Relaxed surfaces of GeGaTi2Al4 (C2/m)

Miller indices refer to the conventional cell with roughly a = 9.5 Å, b = 3.8 Å, c = 7.6 Å, beta = 113.5°. A slab's termination, or an adsorbate's site, needn't be the most stable one. Unless it was free, the lattice is the bulk crystal's, which may come from another functional.

A (112) slab (20 Al, 5 Ga, 5 Ge and 10 Ti atoms), relaxed in r2SCAN:
40
Lattice="5.1116 0 0 0.0114 10.6807 0 0 0 23.8498" pbc="T T F"
Ge 3.549 2.68 7.038
Ga 3.797 8.015 7.205
Al 1.123 4.016 7.336
Al 1.162 6.632 7.339
Ti 3.683 0.079 7.425
Al 1.167 1.31 7.372
Al 1.225 9.384 7.357
Ti 3.637 5.26 7.473
Ga 2.261 0 9.634
Al 4.864 1.338 9.641
Ti 2.332 2.7 9.616
Al 4.87 3.983 9.64
Ge 2.253 5.33 9.629
Al 4.819 6.669 9.609
Al 4.83 9.346 9.598
Ti 2.277 7.971 9.672
Al 3.456 1.321 11.908
Ga 0.928 2.662 11.925
Al 3.512 4.004 11.942
Ti 0.962 5.369 11.898
Ge 0.934 8.003 11.925
Al 3.464 9.345 11.9
Al 3.514 6.66 11.95
Ti 0.905 10.636 11.952
Al 2.097 1.341 14.21
Ti 4.636 2.625 14.234
Al 2.103 3.986 14.209
Ga 4.706 5.324 14.216
Ti 4.702 8.034 14.178
Al 2.16 9.337 14.241
Ge 4.726 10.675 14.22
Al 2.148 6.659 14.251
Ti 3.33 0.064 16.377
Ti 3.285 5.245 16.425
Al 0.732 1.309 16.513
Al 0.689 4.015 16.478
Al 0.642 6.621 16.493
Al 0.705 9.373 16.511
Ga 3.182 7.99 16.645
Ge 3.418 2.644 16.812

A (31-2) slab (20 Al, 5 Ga, 5 Ge and 10 Ti atoms), relaxed in r2SCAN:
40
Lattice="7.3894 0 0 0.3255 7.3863 0 0 0 23.8838" pbc="T T F"
Ge 7.267 0.12 7.06
Ga 3.894 3.664 7.211
Al 4.604 0.934 7.323
Ti 1.836 1.841 7.431
Al 6.602 2.811 7.366
Al 1.149 4.562 7.398
Al 3.09 6.466 7.37
Ti 5.794 5.643 7.491
Al 1.711 0.126 9.607
Ti 6.39 0.995 9.621
Al 3.652 1.979 9.627
Al 7.557 5.639 9.64
Ge 4.768 6.607 9.635
Ga 0.927 2.898 9.658
Al 5.616 3.793 9.665
Ti 2.894 4.755 9.709
Ti 3.523 0.142 11.903
Al 0.8 1.12 11.925
Ga 5.467 2.02 11.942
Ge 1.935 5.713 11.942
Al 6.574 6.65 11.92
Al 2.743 2.921 11.959
Ti 7.41 3.899 11.981
Al 4.684 4.777 11.963
Al 5.317 0.248 14.219
Ga 2.616 1.143 14.225
Ge 6.49 4.82 14.249
Al 3.701 5.788 14.244
Ti 0.975 6.672 14.175
Al 7.281 2.061 14.256
Ti 4.543 3.045 14.263
Al 1.833 3.915 14.277
Ti 5.464 5.784 16.393
Al 4.331 1.229 16.518
Ti 1.708 2.2 16.453
Al 0.779 4.961 16.514
Al 2.721 6.865 16.486
Al 6.329 3.107 16.561
Ga 7.04 0.377 16.673
Ge 3.666 3.92 16.824

A (100) slab (12 Al, 3 Ga, 3 Ge and 6 Ti atoms), relaxed in r2SCAN with the first 8 atoms held:
24
Lattice="3.7733 0 0 0 7.5582 0 0 0 25.6415" pbc="T T F"
Al 0 1.885 11.709
Al 1.887 3.774 11.708
Al 1.887 -0.001 11.77
Al 0 5.668 11.771
Ti 1.887 1.935 13.904
Ge 0 3.775 13.919
Ti 1.887 5.615 13.934
Ga 0 7.554 13.919
Al 0 5.667 7.335
Al 1.887 0.011 7.437
Al 1.887 3.759 7.429
Al 0 1.881 7.524
Ti 0 3.827 9.541
Ge 1.887 5.669 9.512
Ga 1.887 1.88 9.595
Ti 0 7.504 9.564
Al 1.887 0.009 16.096
Al 0 1.881 16.081
Al 1.887 3.751 16.166
Al 0 5.665 16.152
Ti 0 0.112 18.226
Ti 0 3.651 18.252
Ga 1.887 5.667 18.343
Ge 1.887 1.878 18.585

A (001) slab (16 Al, 4 Ga, 4 Ge and 8 Ti atoms), relaxed in r2SCAN:
32
Lattice="5.1116 0 0 -2.3262 7.0137 0 0 0 28.5666" pbc="T T F"
Ga 3.462 0.656 7.51
Al 2.489 3.003 8.149
Al -1.137 6.604 8.18
Ti 0.05 1.967 9.191
Ti 1.504 5.533 9.168
Al -1.061 4.473 9.775
Al 2.61 0.999 9.998
Ge 1.442 3.49 10.771
Ge -2.257 6.983 10.82
Al 3.95 2.529 11.69
Al 0.208 5.97 11.692
Ti 1.376 1.492 12.517
Ti 2.764 4.981 12.5
Al 3.927 0.476 13.418
Al 0.214 3.969 13.441
Ga 2.794 2.953 14.284
Ga -0.93 6.457 14.283
Al 0.263 1.92 15.149
Al 1.649 5.441 15.126
Ti 2.813 0.904 16.05
Ti -0.901 4.429 16.067
Al 1.656 3.44 16.875
Al -2.087 6.881 16.877
Ge 4.12 2.427 17.746
Ge 0.422 5.92 17.795
Al 1.58 1.397 18.569
Al 2.924 4.937 18.791
Ti 4.139 0.429 19.376
Ti 0.359 3.877 19.399
Al 3 2.806 20.386
Al -0.626 6.407 20.417
Ga 0.728 1.74 21.057
